Relaxed structures from a DFT study of these cases:
- Pt in place of one Si atom in the top plane of the Si-terminated ZrSi2(021) surface; axes c < a < b
- Pt in place of one Si atom 0.4 Å below the Si-terminated ZrSi2(021) surface; axes c < a < b
- Pt in place of one Si atom 5.3 Å below the Si-terminated ZrSi2(021) surface; axes c < a < b
- Pt in place of one Si atom 5.6 Å below the Si-terminated ZrSi2(021) surface; axes c < a < b

They can include metastable forms, forms that only their symmetry keeps from distorting, and reference structures, such as a clean host or a free molecule. Many lattices were held, and may come from another functional. Learned potentials proposed many of the starting structures, and made any amorphous part.

A slab (1 Pt, 31 Si and 16 Zr atoms), relaxed in rev-vdW-DF2 with the first 16 atoms held:
48
Lattice="8.4584 0 0 -1.6152 7.2137 0 0 0 25.7" pbc="T T F"
Si 7.926 1.775 5.5
Si 7.119 5.381 5.5
Si 4.59 1.028 5.852
Si 3.782 4.634 5.852
Zr 1.922 0.43 6.544
Zr 1.115 4.037 6.544
Zr 6.049 3.248 6.8
Zr 5.241 6.855 6.8
Si 3.381 2.651 7.493
Si 2.574 6.258 7.493
Si 0.045 1.904 7.844
Si -0.763 5.511 7.844
Si 6.331 1.417 8.789
Si 5.524 5.024 8.789
Si 2.995 0.67 9.141
Si 2.187 4.277 9.141
Zr 0.328 0.074 9.843
Zr -0.48 3.681 9.841
Zr 4.463 2.893 10.14
Zr 3.655 6.502 10.14
Si 1.799 2.3 10.798
Si 0.992 5.905 10.797
Si 6.893 1.545 11.133
Si 6.085 5.153 11.134
Si 4.749 1.065 12.131
Si 3.931 4.671 12.121
Si 1.396 0.315 12.462
Si 0.586 3.922 12.454
Zr 6.378 3.326 13.114
Zr 5.572 6.934 13.115
Zr 2.87 2.54 13.43
Zr 2.061 6.149 13.429
Si 0.194 1.944 14.091
Si -0.614 5.549 14.082
Si 5.364 1.206 14.497
Si 4.562 4.814 14.466
Si 3.188 0.723 15.431
Si 2.4 4.326 15.424
Si 7.425 3.566 15.806
Si 6.618 7.164 15.806
Zr 4.745 2.999 16.445
Zr 3.954 6.533 16.444
Zr 0.48 5.79 16.648
Zr 1.266 2.191 16.659
Si 7.105 1.601 17.316
Si 6.329 5.204 17.301
Pt 3.577 0.815 17.799
Si 2.63 4.377 17.788

A slab (1 Pt, 31 Si and 16 Zr atoms), relaxed in rev-vdW-DF2 with the first 16 atoms held:
48
Lattice="8.4584 0 0 -1.6152 7.2137 0 0 0 25.7" pbc="T T F"
Si 7.926 1.775 5.5
Si 7.119 5.381 5.5
Si 4.59 1.028 5.852
Si 3.782 4.634 5.852
Zr 1.922 0.43 6.544
Zr 1.115 4.037 6.544
Zr 6.049 3.248 6.8
Zr 5.241 6.855 6.8
Si 3.381 2.651 7.493
Si 2.574 6.258 7.493
Si 0.045 1.904 7.844
Si -0.763 5.511 7.844
Si 6.331 1.417 8.789
Si 5.524 5.024 8.789
Si 2.995 0.67 9.141
Si 2.187 4.277 9.141
Zr 0.329 0.075 9.843
Zr -0.479 3.681 9.845
Zr 4.463 2.893 10.144
Zr 3.654 6.501 10.141
Si 1.802 2.3 10.802
Si 0.995 5.907 10.799
Si 6.891 1.545 11.128
Si 6.08 5.153 11.131
Si 4.745 1.062 12.125
Si 3.924 4.669 12.128
Si 1.403 0.317 12.459
Si 0.596 3.923 12.455
Zr 6.379 3.319 13.106
Zr 5.571 6.939 13.109
Zr 2.063 6.158 13.441
Zr 2.881 2.526 13.453
Si 0.199 1.942 14.062
Si -0.61 5.556 14.063
Si 5.357 1.199 14.491
Si 4.588 4.826 14.462
Si 2.447 4.345 15.444
Si 3.277 0.722 15.578
Si 7.428 3.57 15.772
Si 6.638 7.185 15.792
Zr 4.772 2.991 16.438
Zr 3.989 6.548 16.439
Zr 1.264 2.234 16.642
Zr 0.471 5.752 16.61
Si 7.128 1.607 17.297
Si 6.351 5.224 17.289
Si 2.588 4.551 17.872
Pt 3.206 2.382 18.48

A slab (1 Pt, 31 Si and 16 Zr atoms), relaxed in rev-vdW-DF2 with the first 16 atoms held:
48
Lattice="8.4584 0 0 -1.6152 7.2137 0 0 0 25.7" pbc="T T F"
Si 7.926 1.775 5.5
Si 7.119 5.381 5.5
Si 4.59 1.028 5.852
Si 3.782 4.634 5.852
Zr 1.922 0.43 6.544
Zr 1.115 4.037 6.544
Zr 6.049 3.248 6.8
Zr 5.241 6.855 6.8
Si 3.381 2.651 7.493
Si 2.574 6.258 7.493
Si 0.045 1.904 7.844
Si -0.763 5.511 7.844
Si 6.331 1.417 8.789
Si 5.524 5.024 8.789
Si 2.995 0.67 9.141
Si 2.187 4.277 9.141
Zr 0.323 0.07 9.847
Zr -0.488 3.681 9.844
Zr 4.458 2.903 10.143
Zr 3.658 6.491 10.138
Si 1.797 2.3 10.787
Si 0.996 5.905 10.768
Si 6.91 1.549 11.148
Si 6.097 5.154 11.139
Si 4.746 1.056 12.087
Si 3.972 4.687 12.145
Si 1.391 0.288 12.458
Si 0.566 3.947 12.454
Zr 6.365 3.326 13.128
Zr 5.569 6.926 13.125
Zr 2.875 2.541 13.411
Zr 2.038 6.142 13.407
Si 0.321 1.969 13.897
Si -0.628 5.537 14.158
Si 5.124 1.137 14.408
Si 4.558 4.821 14.52
Si 3.084 0.689 15.431
Si 2.345 4.321 15.398
Pt 7.104 1.589 15.563
Si 7.362 3.836 16.033
Si 6.681 6.88 16.029
Zr 4.64 2.975 16.458
Zr 3.842 6.506 16.49
Zr 1.288 2.2 16.643
Zr 0.521 5.793 16.76
Si 6.181 5.172 17.6
Si 2.614 4.335 17.746
Si 3.481 0.826 17.763

A slab (1 Pt, 31 Si and 16 Zr atoms), relaxed in rev-vdW-DF2 with the first 16 atoms held:
48
Lattice="8.4584 0 0 -1.6152 7.2137 0 0 0 25.7" pbc="T T F"
Si 7.926 1.775 5.5
Si 7.119 5.381 5.5
Si 4.59 1.028 5.852
Si 3.782 4.634 5.852
Zr 1.922 0.43 6.544
Zr 1.115 4.037 6.544
Zr 6.049 3.248 6.8
Zr 5.241 6.855 6.8
Si 3.381 2.651 7.493
Si 2.574 6.258 7.493
Si 0.045 1.904 7.844
Si -0.763 5.511 7.844
Si 6.331 1.417 8.789
Si 5.524 5.024 8.789
Si 2.995 0.67 9.141
Si 2.187 4.277 9.141
Zr 0.316 0.073 9.787
Zr -0.492 3.677 9.827
Zr 4.463 2.897 10.129
Zr 3.659 6.499 10.133
Si 1.781 2.276 10.818
Si 0.967 5.919 10.822
Si 6.908 1.529 11.157
Si 6.128 5.182 11.162
Si 4.691 1.054 12.122
Si 3.954 4.674 12.135
Pt 1.372 0.314 12.424
Si 0.56 3.916 12.454
Zr 6.342 3.313 13.126
Zr 5.499 6.921 13.161
Zr 2.847 2.577 13.433
Zr 2.055 6.103 13.438
Si 0.2 1.894 14.043
Si -0.628 5.588 14.042
Si 5.309 1.201 14.497
Si 4.541 4.8 14.518
Si 3.131 0.708 15.384
Si 2.373 4.32 15.434
Si 7.407 3.55 15.762
Si 6.582 7.167 15.814
Zr 4.682 2.942 16.478
Zr 3.868 6.559 16.474
Zr 1.246 2.176 16.701
Zr 0.436 5.775 16.696
Si 7.101 1.619 17.309
Si 6.306 5.173 17.289
Si 3.388 0.759 17.729
Si 2.593 4.372 17.766

A slab (1 Pt, 31 Si and 16 Zr atoms), relaxed in rev-vdW-DF2 with the first 16 atoms held:
48
Lattice="8.4584 0 0 -1.6152 7.2137 0 0 0 25.7" pbc="T T F"
Si 7.926 1.775 5.5
Si 7.119 5.381 5.5
Si 4.59 1.028 5.852
Si 3.782 4.634 5.852
Zr 1.922 0.43 6.544
Zr 1.115 4.037 6.544
Zr 6.049 3.248 6.8
Zr 5.241 6.855 6.8
Si 3.381 2.651 7.493
Si 2.574 6.258 7.493
Si 0.045 1.904 7.844
Si -0.763 5.511 7.844
Si 6.331 1.417 8.789
Si 5.524 5.024 8.789
Si 2.995 0.67 9.141
Si 2.187 4.277 9.141
Zr 0.341 0.077 9.811
Zr -0.499 3.676 9.813
Zr 4.472 2.894 10.134
Zr 3.656 6.503 10.119
Si 1.818 2.296 10.742
Si 1.002 5.916 10.741
Si 6.909 1.508 11.154
Si 6.106 5.199 11.15
Si 4.704 1.036 12.135
Si 3.927 4.691 12.107
Si 0.6 3.927 12.35
Zr 6.259 3.303 13.086
Zr 5.499 6.907 13.169
Zr 2.832 2.57 13.396
Zr 2.035 6.106 13.408
Si 0.049 2.215 13.983
Si -0.628 5.242 13.982
Pt 1.214 0.277 14.38
Si 5.365 1.202 14.518
Si 4.475 4.795 14.505
Si 2.276 4.294 15.398
Si 3.259 0.748 15.483
Si 7.347 3.549 15.805
Si 6.402 7.122 16.155
Zr 4.631 2.944 16.488
Zr 3.785 6.526 16.487
Zr 1.195 2.166 16.73
Zr 0.395 5.776 16.728
Si 7.028 1.678 17.438
Si 6.279 5.097 17.439
Si 2.522 4.353 17.745
Si 3.351 0.762 17.805

A slab (1 Pt, 31 Si and 16 Zr atoms), relaxed in rev-vdW-DF2 with the first 16 atoms held:
48
Lattice="8.4584 0 0 -1.6152 7.2137 0 0 0 25.7" pbc="T T F"
Si 7.926 1.775 5.5
Si 7.119 5.381 5.5
Si 4.59 1.028 5.852
Si 3.782 4.634 5.852
Zr 1.922 0.43 6.544
Zr 1.115 4.037 6.544
Zr 6.049 3.248 6.8
Zr 5.241 6.855 6.8
Si 3.381 2.651 7.493
Si 2.574 6.258 7.493
Si 0.045 1.904 7.844
Si -0.763 5.511 7.844
Si 6.331 1.417 8.789
Si 5.524 5.024 8.789
Si 2.995 0.67 9.141
Si 2.187 4.277 9.141
Zr 0.313 0.075 9.857
Zr -0.5 3.67 9.855
Zr 4.45 2.935 10.108
Zr 3.665 6.456 10.107
Si 1.801 2.285 10.826
Si 0.99 5.922 10.831
Si 6.823 1.524 11.13
Si 6.071 5.151 11.154
Pt 4.715 1.054 12.166
Si 3.92 4.666 12.167
Si 1.366 0.308 12.481
Si 0.533 3.908 12.488
Zr 6.33 3.337 13.157
Zr 5.537 6.895 13.168
Zr 2.777 2.563 13.493
Zr 1.991 6.083 13.498
Si 0.127 1.923 14.113
Si -0.661 5.533 14.122
Si 5.246 1.176 14.51
Si 4.504 4.796 14.553
Si 3.138 0.704 15.484
Si 2.336 4.31 15.491
Si 7.358 3.547 15.835
Si 6.552 7.149 15.84
Zr 4.651 2.923 16.524
Zr 3.837 6.559 16.518
Zr 1.207 2.161 16.734
Zr 0.397 5.766 16.739
Si 7.064 1.586 17.335
Si 6.252 5.184 17.347
Si 3.342 0.746 17.827
Si 2.557 4.36 17.819
